Relaxed structures from a DFT study of CH2 on S's site in free-standing monolayer 2H-WS2

They can include metastable forms and reference structures, such as a clean host or a free molecule. Learned potentials proposed many of the starting structures, and made any amorphous part.

A slab (CH2S71W36, charge +2), relaxed in r2SCAN+rVV10:
110
Lattice="19.0199 0 0 -9.5099 16.4717 0 0 0 19" pbc="T T F"
S -0.005 1.833 7.258
S 3.199 1.823 7.349
S 15.822 1.819 7.346
S 7.908 15.54 7.347
S 6.343 1.829 7.396
S 9.509 1.835 7.399
S 12.675 1.828 7.39
S -1.583 4.588 7.361
S 1.579 4.584 7.365
S 4.763 4.582 7.389
S 7.931 4.574 7.401
S 11.087 4.576 7.4
S 14.257 4.586 7.385
S -3.179 7.325 7.394
S 0 7.346 7.382
S 3.177 7.321 7.394
S 6.338 7.321 7.404
S 9.511 7.326 7.407
S 12.681 7.322 7.405
S -4.757 10.07 7.405
S -1.585 10.07 7.401
S 1.582 10.07 7.398
S 4.758 10.07 7.401
S 7.929 10.06 7.406
S 11.092 10.063 7.411
S -6.335 12.797 7.399
S -3.173 12.809 7.402
S -0.001 12.817 7.398
S 3.171 12.806 7.394
S 6.337 12.803 7.395
S 9.509 12.801 7.395
S -7.92 15.546 7.413
S -4.733 15.552 7.381
S -1.577 15.554 7.397
S 1.575 15.553 7.393
S 4.741 15.553 7.379
W 3.213 0.026 8.932
W 18.966 0.081 8.892
W 1.562 2.701 8.884
W 17.446 2.711 8.879
W 4.746 2.756 8.944
W 14.275 2.758 8.936
W -3.153 5.476 8.941
W 0 5.515 8.927
W 3.152 5.474 8.942
W 7.921 13.735 8.946
W 3.158 16.466 8.95
W 6.349 16.465 8.921
W 9.512 0.008 8.961
W 7.919 2.742 8.963
W 11.104 2.74 8.959
W 6.347 5.484 8.961
W 9.51 5.499 8.967
W 12.671 5.482 8.959
W -4.753 8.245 8.966
W -1.595 8.23 8.955
W 1.593 8.23 8.954
W 4.753 8.245 8.963
W 7.918 8.23 8.97
W 11.101 8.23 8.972
W -3.166 10.978 8.966
W 0.001 10.993 8.962
W 3.163 10.978 8.962
W 6.348 10.977 8.966
W 9.505 10.985 8.971
W 12.678 10.975 8.974
W -4.757 13.734 8.962
W -1.59 13.724 8.963
W 1.592 13.723 8.959
W 4.754 13.736 8.952
W 11.098 13.684 8.959
W -3.159 16.467 8.959
C -0.003 1.862 10.028
S -7.963 15.612 10.384
S 3.126 1.849 10.493
S 6.326 1.832 10.518
S 9.512 1.833 10.524
S 12.698 1.827 10.508
S 15.892 1.83 10.476
S -1.555 4.522 10.47
S 1.551 4.521 10.473
S 4.744 4.575 10.51
S 7.925 4.571 10.527
S 11.095 4.57 10.526
S 14.277 4.571 10.506
S -3.166 7.304 10.516
S 0.001 7.317 10.509
S 3.166 7.303 10.515
S 6.331 7.315 10.527
S 9.509 7.321 10.534
S 12.688 7.312 10.527
S -4.75 10.065 10.534
S -1.58 10.062 10.522
S 1.582 10.063 10.521
S 4.754 10.071 10.527
S 7.923 10.062 10.533
S 11.091 10.063 10.536
S -6.332 12.809 10.533
S -3.173 12.813 10.526
S 0.003 12.817 10.525
S 3.176 12.813 10.522
S 6.34 12.823 10.517
S 9.494 12.818 10.526
S -4.747 15.566 10.521
S -1.578 15.556 10.525
S 1.586 15.556 10.521
S 4.764 15.57 10.502
S 7.932 15.6 10.494
H -0.027 1.909 11.116
H -7.93 15.587 11.742

A slab (CH2S71W36, charge +2), relaxed in r2SCAN+rVV10:
110
Lattice="19.0199 0 0 -9.5099 16.4717 0 0 0 19" pbc="T T F"
S 0.009 1.834 7.569
S 3.163 1.843 7.635
S 6.341 1.83 7.636
S 9.505 1.829 7.632
S 12.679 1.836 7.627
S 15.854 1.826 7.611
S -1.578 4.59 7.616
S 1.594 4.561 7.636
S 4.751 4.572 7.636
S 7.925 4.58 7.636
S 11.099 4.575 7.634
S 14.264 4.578 7.628
S -3.165 7.319 7.635
S -0.001 7.322 7.63
S 3.172 7.32 7.636
S 6.345 7.317 7.636
S 9.509 7.319 7.636
S 12.682 7.327 7.636
S -4.757 10.064 7.637
S -1.584 10.07 7.634
S 1.59 10.062 7.633
S 4.753 10.06 7.633
S 7.928 10.068 7.634
S 11.102 10.063 7.636
S -6.338 12.815 7.634
S -3.165 12.808 7.634
S -0.004 12.808 7.632
S 3.169 12.812 7.63
S 6.346 12.806 7.627
S 9.513 12.807 7.628
S -7.908 15.554 7.615
S -4.753 15.554 7.629
S -1.585 15.561 7.633
S 1.586 15.554 7.63
S 4.747 15.551 7.62
S 7.924 15.56 7.611
W 0.02 0.022 9.154
W 3.17 0.007 9.185
W 12.682 0.01 9.186
W -1.555 2.749 9.154
W 1.542 2.719 9.194
W 4.76 2.742 9.198
W 11.088 2.74 9.192
W 14.283 2.74 9.18
W 7.926 2.755 9.196
W 0.007 5.485 9.186
W 3.171 5.494 9.198
W 6.332 5.485 9.199
W 9.52 5.486 9.197
W 12.685 5.501 9.194
W 15.85 5.478 9.189
W -4.743 8.23 9.198
W -1.583 8.244 9.194
W 1.578 8.23 9.195
W 4.764 8.23 9.197
W 7.927 8.245 9.197
W 11.089 8.231 9.198
W -6.338 10.993 9.198
W -3.176 10.976 9.197
W 0.009 10.976 9.195
W 3.172 10.989 9.193
W 6.333 10.977 9.192
W 9.522 10.978 9.194
W -4.745 13.722 9.194
W -1.584 13.735 9.194
W 1.577 13.721 9.192
W 4.766 13.722 9.186
W 7.93 13.743 9.18
W 11.085 13.731 9.189
W -3.178 16.467 9.194
W 0.009 16.467 9.193
W 6.331 16.465 9.173
C -0.123 1.758 10.42
S 3.169 1.822 10.749
S 12.691 1.834 10.746
S 15.881 1.83 10.726
S -1.566 4.546 10.743
S 1.579 4.576 10.749
S 14.27 4.567 10.748
S 6.35 12.817 10.746
S 9.507 12.818 10.748
S -7.94 15.586 10.742
S 4.758 15.557 10.743
S 7.941 15.581 10.726
S 6.344 1.827 10.757
S 9.51 1.828 10.756
S 4.751 4.572 10.762
S 7.927 4.579 10.759
S 11.103 4.571 10.755
S -3.16 7.31 10.755
S -0.003 7.315 10.754
S 3.17 7.324 10.757
S 6.345 7.319 10.76
S 9.509 7.319 10.76
S 12.684 7.323 10.758
S -4.756 10.064 10.759
S -1.583 10.068 10.757
S 1.59 10.063 10.756
S 4.754 10.065 10.756
S 7.927 10.073 10.755
S 11.1 10.066 10.758
S -6.343 12.824 10.754
S -3.166 12.81 10.757
S -0.001 12.809 10.755
S 3.174 12.817 10.751
S -4.76 15.555 10.753
S -1.584 15.561 10.756
S 1.593 15.555 10.751
H 0.797 2.291 10.881
H -0.487 1.547 11.431

A slab (CH2S71W36, charge +1, net moment 1 μB), relaxed in r2SCAN+rVV10:
110
Lattice="19.0199 0 0 -9.5099 16.4717 0 0 0 19" pbc="T T F"
S 0.009 1.834 7.567
S 3.162 1.841 7.634
S 6.34 1.831 7.634
S 9.507 1.83 7.631
S 12.679 1.834 7.624
S 15.851 1.827 7.607
S -1.579 4.587 7.613
S 1.591 4.561 7.634
S 4.752 4.573 7.634
S 7.925 4.579 7.635
S 11.098 4.576 7.632
S 14.265 4.579 7.626
S -3.167 7.319 7.632
S 0 7.322 7.628
S 3.171 7.318 7.634
S 6.344 7.318 7.635
S 9.51 7.32 7.634
S 12.682 7.325 7.634
S -4.756 10.064 7.635
S -1.585 10.068 7.632
S 1.588 10.063 7.631
S 4.754 10.062 7.631
S 7.928 10.067 7.632
S 11.101 10.064 7.634
S -6.339 12.813 7.632
S -3.167 12.809 7.632
S -0.003 12.809 7.63
S 3.169 12.811 7.628
S 6.344 12.807 7.624
S 9.513 12.808 7.626
S -7.911 15.555 7.613
S -4.753 15.554 7.628
S -1.585 15.559 7.631
S 1.585 15.554 7.628
S 4.748 15.552 7.617
S 7.923 15.557 7.607
W 0.013 0.024 9.153
W 3.168 0.003 9.185
W 12.683 0.006 9.185
W -1.556 2.743 9.152
W 1.544 2.721 9.193
W 4.756 2.744 9.197
W 11.093 2.742 9.191
W 14.278 2.742 9.179
W 7.926 2.75 9.195
W 0.003 5.486 9.185
W 3.17 5.49 9.197
W 6.335 5.487 9.198
W 9.516 5.488 9.196
W 12.684 5.496 9.193
W 15.853 5.48 9.188
W -4.747 8.232 9.197
W -1.584 8.239 9.193
W 1.581 8.232 9.194
W 4.76 8.232 9.196
W 7.927 8.241 9.196
W 11.093 8.234 9.197
W -6.339 10.988 9.197
W -3.173 10.978 9.196
W 0.005 10.978 9.194
W 3.171 10.985 9.192
W 6.337 10.979 9.191
W 9.517 10.981 9.193
W -4.75 13.724 9.193
W -1.584 13.731 9.194
W 1.581 13.723 9.191
W 4.762 13.724 9.185
W 7.93 13.738 9.179
W 11.088 13.733 9.188
W -3.175 16.469 9.194
W 0.005 16.47 9.192
W 6.335 16.468 9.17
C -0.124 1.757 10.421
S 3.168 1.821 10.749
S 12.691 1.832 10.747
S 15.879 1.831 10.726
S -1.567 4.543 10.743
S 1.577 4.577 10.749
S 14.271 4.568 10.749
S 6.348 12.818 10.747
S 9.507 12.819 10.749
S -7.944 15.587 10.743
S 4.761 15.559 10.743
S 7.941 15.58 10.726
S 6.342 1.828 10.757
S 9.511 1.828 10.756
S 4.752 4.572 10.762
S 7.927 4.577 10.759
S 11.102 4.572 10.755
S -3.162 7.31 10.755
S -0.003 7.315 10.754
S 3.17 7.322 10.757
S 6.343 7.32 10.759
S 9.51 7.32 10.76
S 12.683 7.321 10.759
S -4.755 10.065 10.759
S -1.583 10.067 10.757
S 1.589 10.064 10.756
S 4.755 10.066 10.756
S 7.926 10.072 10.756
S 11.098 10.067 10.759
S -6.344 12.822 10.755
S -3.168 12.811 10.757
S 0 12.81 10.756
S 3.174 12.816 10.751
S -4.76 15.556 10.754
S -1.584 15.559 10.756
S 1.592 15.556 10.751
H 0.799 2.285 10.879
H -0.49 1.552 11.433

A slab (CH2S71W36), relaxed in r2SCAN+rVV10:
110
Lattice="19.0199 0 0 -9.5099 16.4717 0 0 0 19" pbc="T T F"
S 0.001 1.82 7.563
S 3.176 1.822 7.612
S 6.34 1.831 7.631
S 9.511 1.831 7.635
S 12.681 1.831 7.631
S 15.845 1.823 7.612
S -1.585 4.58 7.603
S 1.586 4.58 7.603
S 4.759 4.573 7.624
S 7.927 4.574 7.634
S 11.095 4.574 7.634
S 14.262 4.573 7.625
S -3.171 7.322 7.623
S 0.001 7.326 7.616
S 3.173 7.321 7.623
S 6.342 7.32 7.632
S 9.511 7.319 7.635
S 12.679 7.32 7.632
S -4.756 10.067 7.631
S -1.585 10.068 7.627
S 1.586 10.068 7.627
S 4.757 10.067 7.631
S 7.927 10.066 7.635
S 11.094 10.066 7.635
S -6.342 12.814 7.634
S -3.17 12.812 7.631
S 0.001 12.813 7.631
S 3.171 12.812 7.631
S 6.344 12.813 7.634
S 9.511 12.814 7.633
S -7.935 15.561 7.632
S -4.751 15.555 7.627
S -1.583 15.558 7.632
S 1.585 15.558 7.632
S 4.753 15.555 7.627
S 7.937 15.56 7.632
W 1.563 2.728 9.15
W 0.001 0.044 9.188
W 3.172 0.004 9.183
W 6.339 0.001 9.193
W 9.511 0.001 9.196
W 12.682 0.001 9.193
W 15.85 0.004 9.183
W -1.562 2.728 9.15
W 4.746 2.743 9.187
W 7.923 2.744 9.197
W 11.098 2.744 9.197
W 14.276 2.743 9.188
W -3.167 5.485 9.178
W 0.001 5.488 9.168
W 3.168 5.485 9.178
W 6.339 5.488 9.193
W 9.511 5.489 9.198
W 12.682 5.488 9.193
W -4.753 8.234 9.191
W -1.583 8.234 9.185
W 1.585 8.234 9.185
W 4.754 8.234 9.191
W 7.925 8.235 9.196
W 11.096 8.235 9.197
W -6.34 10.982 9.196
W -3.17 10.981 9.193
W 0.001 10.981 9.191
W 3.171 10.981 9.192
W 6.341 10.981 9.195
W 9.511 10.983 9.198
W -7.928 13.73 9.196
W -4.755 13.729 9.194
W -1.585 13.727 9.194
W 1.586 13.727 9.194
W 4.756 13.729 9.193
W 7.929 13.73 9.196
C 0.001 1.974 10.421
S 3.13 1.835 10.742
S 15.891 1.834 10.742
S -1.573 4.552 10.726
S 1.575 4.551 10.726
S 4.746 4.572 10.749
S 14.276 4.572 10.749
S -3.164 7.312 10.747
S 0.001 7.31 10.742
S 3.165 7.311 10.747
S -7.916 15.567 10.747
S 7.917 15.567 10.746
S 6.33 1.831 10.756
S 9.511 1.83 10.76
S 12.692 1.831 10.756
S 7.922 4.575 10.759
S 11.099 4.575 10.759
S 6.337 7.318 10.756
S 9.511 7.32 10.76
S 12.684 7.318 10.756
S -4.753 10.064 10.756
S -1.583 10.061 10.752
S 1.585 10.061 10.752
S 4.754 10.064 10.755
S 7.925 10.066 10.759
S 11.096 10.066 10.759
S -6.339 12.814 10.756
S -3.17 12.811 10.756
S 0.001 12.81 10.756
S 3.171 12.811 10.756
S 6.341 12.813 10.756
S 9.511 12.815 10.761
S -4.757 15.561 10.753
S -1.586 15.557 10.757
S 1.587 15.557 10.757
S 4.759 15.561 10.753
H 0 0.907 10.871
H 0.003 2.384 11.437

A slab (CH2S71W36), relaxed in r2SCAN+rVV10:
110
Lattice="19.0199 0 0 -9.5099 16.4717 0 0 0 19" pbc="T T F"
S 0.001 1.822 7.565
S 3.177 1.824 7.613
S 6.341 1.833 7.632
S 9.511 1.833 7.636
S 12.681 1.833 7.632
S 15.845 1.825 7.613
S -1.585 4.582 7.604
S 1.587 4.582 7.604
S 4.759 4.575 7.626
S 7.927 4.576 7.635
S 11.095 4.576 7.635
S 14.263 4.575 7.626
S -3.171 7.323 7.624
S 0.001 7.328 7.617
S 3.173 7.323 7.624
S 6.342 7.322 7.632
S 9.511 7.321 7.635
S 12.68 7.322 7.633
S -4.756 10.069 7.632
S -1.585 10.071 7.628
S 1.587 10.07 7.628
S 4.758 10.069 7.632
S 7.927 10.068 7.635
S 11.095 10.068 7.635
S -6.342 12.816 7.635
S -3.169 12.814 7.632
S 0.001 12.815 7.631
S 3.171 12.814 7.632
S 6.344 12.816 7.634
S 9.511 12.816 7.634
S -7.935 15.563 7.633
S -4.751 15.557 7.628
S -1.583 15.56 7.633
S 1.585 15.56 7.633
S 4.753 15.557 7.627
S 7.937 15.563 7.633
W 0.001 0.046 9.19
W 3.172 0.006 9.184
W 6.34 0.003 9.194
W 9.511 0.003 9.197
W 12.682 0.003 9.194
W 15.85 0.006 9.184
W -1.562 2.73 9.151
W 1.563 2.73 9.151
W 4.746 2.745 9.189
W 7.924 2.746 9.198
W 11.098 2.746 9.198
W 14.276 2.745 9.188
W -3.166 5.487 9.179
W 0.001 5.49 9.169
W 3.168 5.487 9.179
W 6.339 5.49 9.194
W 9.511 5.491 9.198
W 12.683 5.49 9.194
W -4.752 8.236 9.192
W -1.583 8.236 9.186
W 1.585 8.236 9.185
W 4.754 8.236 9.192
W 7.926 8.237 9.197
W 11.096 8.237 9.197
W -6.34 10.984 9.196
W -3.169 10.983 9.193
W 0.001 10.983 9.192
W 3.171 10.983 9.193
W 6.341 10.984 9.196
W 9.511 10.985 9.199
W -7.928 13.732 9.197
W -4.755 13.731 9.194
W -1.584 13.729 9.195
W 1.586 13.729 9.195
W 4.756 13.731 9.194
W 7.929 13.732 9.197
C 0 1.975 10.423
S 3.131 1.837 10.743
S 15.891 1.836 10.743
S -1.573 4.553 10.727
S 1.575 4.553 10.727
S 4.746 4.575 10.75
S 14.276 4.574 10.75
S -3.163 7.314 10.748
S 0.001 7.312 10.743
S 3.165 7.314 10.748
S -7.916 15.569 10.748
S 7.918 15.569 10.747
S 6.33 1.833 10.757
S 9.511 1.832 10.76
S 12.692 1.833 10.756
S 7.923 4.577 10.76
S 11.099 4.577 10.76
S 6.337 7.32 10.757
S 9.511 7.322 10.76
S 12.685 7.32 10.757
S -4.752 10.066 10.756
S -1.583 10.063 10.753
S 1.585 10.063 10.752
S 4.754 10.066 10.756
S 7.925 10.068 10.76
S 11.097 10.068 10.76
S -6.339 12.816 10.757
S -3.169 12.813 10.757
S 0.001 12.812 10.756
S 3.171 12.813 10.756
S 6.341 12.816 10.757
S 9.511 12.817 10.762
S -4.757 15.563 10.754
S -1.586 15.559 10.758
S 1.588 15.559 10.758
S 4.759 15.563 10.754
H 0.002 0.909 10.873
H 0.001 2.389 11.435

A slab (CH2S71W36), relaxed in HSE06:
110
Lattice="18.9535 0 0 -9.4768 16.4142 0 0 0 19" pbc="T T F"
S 0.001 1.813 7.569
S 3.165 1.817 7.615
S 6.318 1.825 7.633
S 9.477 1.825 7.637
S 12.636 1.825 7.632
S 15.789 1.817 7.613
S -1.58 4.564 7.605
S 1.58 4.564 7.606
S 4.742 4.557 7.627
S 7.899 4.558 7.636
S 11.055 4.558 7.635
S 14.212 4.558 7.626
S -3.16 7.296 7.625
S 0 7.301 7.619
S 3.161 7.296 7.626
S 6.32 7.295 7.634
S 9.477 7.295 7.637
S 12.634 7.295 7.634
S -4.74 10.032 7.633
S -1.58 10.034 7.629
S 1.581 10.034 7.629
S 4.741 10.032 7.633
S 7.899 10.032 7.637
S 11.055 10.032 7.637
S -6.321 12.769 7.636
S -3.159 12.768 7.633
S 0 12.769 7.633
S 3.16 12.767 7.633
S 6.322 12.769 7.636
S 9.477 12.77 7.636
S -7.908 15.508 7.636
S -4.735 15.501 7.629
S -1.578 15.504 7.634
S 1.578 15.504 7.634
S 4.735 15.5 7.628
S 7.909 15.507 7.635
W -1.558 2.719 9.148
W 1.558 2.719 9.149
W 0 0.043 9.188
W 3.161 0.005 9.182
W 6.317 0.001 9.19
W 9.477 0.001 9.193
W 12.637 0.001 9.189
W 15.793 0.005 9.18
W 4.73 2.735 9.185
W 7.895 2.735 9.194
W 11.059 2.735 9.194
W 14.224 2.734 9.184
W -3.156 5.466 9.176
W 0 5.469 9.166
W 3.157 5.466 9.177
W 6.316 5.47 9.191
W 9.477 5.471 9.195
W 12.638 5.47 9.19
W -4.736 8.206 9.189
W -1.578 8.205 9.182
W 1.579 8.205 9.183
W 4.737 8.206 9.189
W 7.898 8.207 9.194
W 11.057 8.207 9.194
W -6.318 10.944 9.193
W -3.159 10.943 9.19
W 0.001 10.943 9.188
W 3.16 10.943 9.19
W 6.319 10.944 9.193
W 9.477 10.946 9.196
W -7.9 13.683 9.194
W -4.738 13.681 9.191
W -1.579 13.679 9.191
W 1.58 13.679 9.191
W 4.739 13.681 9.19
W 7.901 13.683 9.194
C 0 1.966 10.416
S 3.123 1.829 10.735
S 6.308 1.825 10.748
S 12.647 1.825 10.747
S 15.832 1.829 10.734
S -1.569 4.536 10.72
S 1.568 4.536 10.72
S 4.729 4.557 10.742
S 14.225 4.557 10.741
S -3.153 7.286 10.74
S 0 7.285 10.735
S 3.154 7.286 10.741
S 6.315 7.293 10.749
S 12.64 7.293 10.749
S -4.736 10.029 10.748
S -1.578 10.027 10.745
S 1.579 10.027 10.745
S 4.737 10.029 10.748
S -6.317 12.769 10.749
S -3.159 12.767 10.749
S 0.001 12.766 10.748
S 3.16 12.767 10.748
S 6.318 12.769 10.749
S -7.888 15.514 10.74
S -4.74 15.507 10.747
S -1.581 15.503 10.75
S 1.581 15.503 10.749
S 4.741 15.507 10.745
S 7.888 15.513 10.74
S 9.477 1.824 10.752
S 7.895 4.559 10.751
S 11.06 4.559 10.751
S 9.477 7.295 10.752
S 7.897 10.031 10.752
S 11.057 10.032 10.752
S 9.477 12.771 10.755
H -0.004 0.898 10.868
H -0.005 2.371 11.431

A slab (CH2S71W36, charge -1, net moment 1 μB), relaxed in r2SCAN+rVV10:
110
Lattice="19.0199 0 0 -9.5099 16.4717 0 0 0 19" pbc="T T F"
S 0 1.83 7.564
S 3.176 1.827 7.617
S 6.341 1.835 7.638
S 9.51 1.835 7.642
S 12.68 1.835 7.638
S 15.845 1.827 7.617
S -1.586 4.585 7.608
S 1.587 4.585 7.608
S 4.758 4.577 7.632
S 7.926 4.577 7.642
S 11.095 4.577 7.642
S 14.263 4.578 7.632
S -3.171 7.327 7.628
S 0.001 7.333 7.621
S 3.172 7.327 7.628
S 6.342 7.323 7.639
S 9.51 7.323 7.642
S 12.679 7.323 7.639
S -4.756 10.072 7.639
S -1.586 10.073 7.634
S 1.587 10.073 7.634
S 4.757 10.072 7.639
S 7.925 10.068 7.643
S 11.096 10.068 7.643
S -6.341 12.817 7.639
S -3.169 12.816 7.639
S 0 12.818 7.637
S 3.17 12.816 7.639
S 6.342 12.817 7.64
S 9.51 12.814 7.639
S -7.938 15.562 7.645
S -4.752 15.56 7.635
S -1.584 15.561 7.64
S 1.585 15.561 7.64
S 4.753 15.56 7.635
S 7.939 15.562 7.644
W 3.172 0.012 9.188
W 6.34 0.008 9.198
W 9.51 0.006 9.202
W 12.681 0.008 9.198
W 15.849 0.012 9.188
W 0 0.065 9.196
W -1.56 2.732 9.152
W 1.561 2.732 9.152
W 4.744 2.745 9.192
W 7.923 2.746 9.203
W 11.097 2.746 9.202
W 14.277 2.745 9.191
W -3.164 5.493 9.182
W 0 5.496 9.171
W 3.165 5.493 9.182
W 6.339 5.493 9.198
W 9.51 5.495 9.203
W 12.682 5.493 9.198
W -4.752 8.236 9.196
W -1.583 8.237 9.189
W 1.584 8.237 9.189
W 4.753 8.236 9.196
W 7.926 8.237 9.202
W 11.095 8.237 9.202
W -6.339 10.989 9.2
W -3.169 10.986 9.197
W 0 10.987 9.196
W 3.17 10.986 9.198
W 6.34 10.989 9.201
W 9.51 10.987 9.203
W -4.755 13.731 9.199
W -1.584 13.73 9.199
W 1.585 13.73 9.199
W 4.756 13.731 9.199
W 7.929 13.722 9.201
W 11.091 13.721 9.201
C 0 1.983 10.423
S 3.127 1.84 10.744
S 15.893 1.84 10.744
S -1.573 4.556 10.726
S 1.574 4.556 10.726
S 4.744 4.577 10.749
S 14.277 4.577 10.749
S -3.163 7.316 10.75
S 0 7.315 10.744
S -7.917 15.568 10.745
S 7.918 15.568 10.745
S 6.329 1.836 10.759
S 9.51 1.834 10.763
S 12.692 1.836 10.759
S 7.921 4.578 10.761
S 11.1 4.578 10.761
S 3.164 7.316 10.75
S 6.336 7.322 10.759
S 9.51 7.324 10.763
S 12.684 7.322 10.759
S -4.753 10.068 10.757
S -1.584 10.065 10.754
S 1.585 10.065 10.754
S 4.754 10.068 10.757
S 7.923 10.068 10.761
S 11.098 10.068 10.761
S -6.338 12.817 10.761
S -3.169 12.815 10.759
S 0 12.814 10.759
S 3.17 12.815 10.759
S 6.339 12.817 10.761
S 9.51 12.816 10.766
S -4.758 15.566 10.755
S -1.587 15.561 10.76
S 1.588 15.561 10.76
S 4.759 15.566 10.755
H 0.001 0.911 10.871
H 0 2.396 11.436

A slab (CH2S71W36, charge -1, net moment 1 μB), relaxed in r2SCAN+rVV10:
110
Lattice="19.0199 0 0 -9.5099 16.4717 0 0 0 19" pbc="T T F"
S 0.002 1.829 7.565
S 3.182 1.825 7.609
S 6.349 1.827 7.629
S 9.519 1.827 7.64
S 12.689 1.827 7.641
S 15.864 1.837 7.645
S -1.584 4.56 7.645
S 1.588 4.58 7.617
S 4.761 4.575 7.633
S 7.931 4.574 7.64
S 11.1 4.572 7.644
S 14.271 4.572 7.64
S -3.163 7.314 7.641
S 0.007 7.32 7.636
S 3.177 7.317 7.639
S 6.345 7.319 7.643
S 9.515 7.317 7.643
S 12.685 7.318 7.644
S -4.748 10.06 7.64
S -1.578 10.062 7.64
S 1.592 10.062 7.641
S 4.762 10.062 7.643
S 7.929 10.063 7.643
S 11.099 10.061 7.64
S -6.332 12.805 7.629
S -3.162 12.805 7.635
S 0.009 12.806 7.638
S 3.177 12.807 7.641
S 6.347 12.807 7.639
S 9.513 12.806 7.633
S -7.914 15.549 7.609
S -4.742 15.549 7.622
S -1.575 15.552 7.635
S 1.592 15.552 7.64
S 4.759 15.551 7.636
S 7.923 15.551 7.617
W 0.004 0.025 9.153
W -1.526 2.711 9.196
W 1.565 2.729 9.152
W 4.757 2.738 9.182
W 7.927 2.741 9.197
W 11.104 2.739 9.202
W 14.266 2.749 9.203
W 0.014 5.484 9.189
W 3.167 5.479 9.192
W 6.344 5.486 9.199
W 9.514 5.488 9.203
W 12.689 5.485 9.204
W 15.847 5.487 9.202
W -4.745 8.23 9.202
W -1.579 8.231 9.2
W 1.594 8.23 9.199
W 4.758 8.232 9.203
W 7.932 8.232 9.204
W 11.099 8.233 9.203
W -6.335 10.981 9.197
W -3.162 10.978 9.198
W 0.006 10.978 9.2
W 3.178 10.976 9.203
W 6.345 10.98 9.203
W 9.516 10.979 9.199
W -7.918 13.728 9.182
W -4.75 13.725 9.189
W -1.577 13.722 9.197
W 1.59 13.722 9.2
W 4.765 13.722 9.199
W 7.933 13.734 9.192
W -6.333 16.467 9.171
W -3.167 16.468 9.189
W 0.007 16.467 9.199
W 3.177 16.468 9.2
W 6.352 16.463 9.189
C 0.136 1.752 10.422
S 3.15 1.828 10.726
S 15.86 1.816 10.746
S 1.576 4.531 10.744
S -1.568 4.574 10.746
S 4.754 4.563 10.75
S -7.933 15.574 10.726
S -4.757 15.558 10.744
S 7.958 15.587 10.744
S 6.335 1.825 10.751
S 9.514 1.826 10.758
S 12.687 1.824 10.762
S 7.927 4.57 10.76
S 11.099 4.571 10.762
S 14.272 4.571 10.767
S -3.161 7.317 10.762
S 0.009 7.311 10.756
S 3.172 7.306 10.759
S 6.343 7.314 10.762
S 9.516 7.317 10.764
S 12.686 7.32 10.762
S -4.749 10.065 10.758
S -1.579 10.063 10.76
S 1.59 10.06 10.761
S 4.762 10.062 10.764
S 7.932 10.067 10.762
S 11.101 10.067 10.76
S -6.338 12.818 10.751
S -3.168 12.811 10.755
S 0.006 12.808 10.76
S 3.178 12.81 10.761
S 6.354 12.817 10.76
S 9.52 12.819 10.75
S -1.584 15.555 10.755
S 1.591 15.553 10.76
S 4.768 15.553 10.756
H -0.793 2.287 10.871
H 0.494 1.545 11.435

A slab (CH2S71W36, charge -1, net moment 1 μB), relaxed in r2SCAN+rVV10:
110
Lattice="19.0199 0 0 -9.5099 16.4717 0 0 0 19" pbc="T T F"
S -0.058 1.863 7.554
S 3.199 1.829 7.673
S 6.349 1.826 7.725
S 9.508 1.829 7.739
S 12.664 1.831 7.725
S 15.806 1.827 7.674
S -1.604 4.615 7.674
S 1.58 4.602 7.668
S 4.756 4.577 7.722
S 7.922 4.576 7.74
S 11.085 4.579 7.739
S 14.249 4.584 7.718
S -3.18 7.334 7.725
S -0.003 7.338 7.713
S 3.17 7.323 7.729
S 6.337 7.323 7.74
S 9.504 7.323 7.744
S 12.672 7.327 7.739
S -4.755 10.068 7.739
S -1.583 10.069 7.733
S 1.586 10.069 7.735
S 4.754 10.066 7.739
S 7.921 10.067 7.74
S 11.093 10.068 7.74
S -6.332 12.805 7.725
S -3.158 12.802 7.735
S 0.006 12.808 7.737
S 3.168 12.808 7.735
S 6.337 12.809 7.728
S 9.509 12.809 7.722
S -7.91 15.531 7.673
S -4.698 15.523 7.676
S 4.738 15.55 7.712
S 7.9 15.547 7.668
S -1.571 15.551 7.735
S 1.583 15.553 7.732
W 15.849 0.005 9.248
W 18.968 0.075 9.199
H 1.585 0.914 9.156
W -1.581 2.743 9.196
W 1.494 2.752 9.199
W -0.005 5.489 9.248
W -6.242 16.414 9.248
W 12.678 0.001 9.287
W 4.751 2.741 9.27
W 7.919 2.741 9.298
W 11.092 2.746 9.298
W 14.262 2.747 9.269
W 3.15 5.476 9.271
W 6.333 5.489 9.296
W 9.504 5.493 9.304
W 12.677 5.492 9.295
W 15.846 5.491 9.269
W -4.757 8.237 9.298
W -1.587 8.236 9.287
W 1.582 8.232 9.288
W 4.749 8.235 9.299
W 7.921 8.238 9.305
W 11.089 8.239 9.304
W -6.34 10.988 9.298
W -3.164 10.977 9.299
W 0.001 10.979 9.299
W 3.171 10.98 9.3
W 6.337 10.986 9.299
W 9.507 10.987 9.296
W -7.924 13.731 9.27
W -4.745 13.731 9.286
W -1.577 13.721 9.298
W 1.587 13.726 9.299
W 4.756 13.73 9.288
W 7.927 13.75 9.271
W -3.17 16.459 9.286
W 0.006 16.468 9.299
C -0.069 1.87 10.358
S 3.114 1.835 10.803
S 6.321 1.826 10.847
S 12.692 1.833 10.848
S 15.893 1.84 10.802
S -1.572 4.532 10.802
S 1.544 4.522 10.814
S 4.731 4.561 10.839
S 14.275 4.569 10.84
S -3.166 7.308 10.848
S -0.004 7.298 10.837
S 3.156 7.299 10.848
S -6.346 12.829 10.848
S 6.352 12.834 10.848
S 9.51 12.838 10.839
S -7.957 15.601 10.803
S 4.772 15.571 10.836
S 7.95 15.617 10.814
S 9.508 1.828 10.86
S 7.914 4.572 10.861
S 11.094 4.575 10.861
S 6.33 7.317 10.862
S 9.505 7.323 10.867
S 12.679 7.321 10.861
S -4.755 10.068 10.86
S -1.582 10.057 10.859
S 1.585 10.057 10.858
S 4.754 10.066 10.862
S 7.923 10.076 10.862
S 11.092 10.077 10.861
S -3.168 12.809 10.856
S 0.005 12.808 10.862
S 3.177 12.815 10.858
S -4.733 15.543 10.872
S -1.583 15.555 10.856
S 1.594 15.558 10.859
H -0.055 1.861 11.446
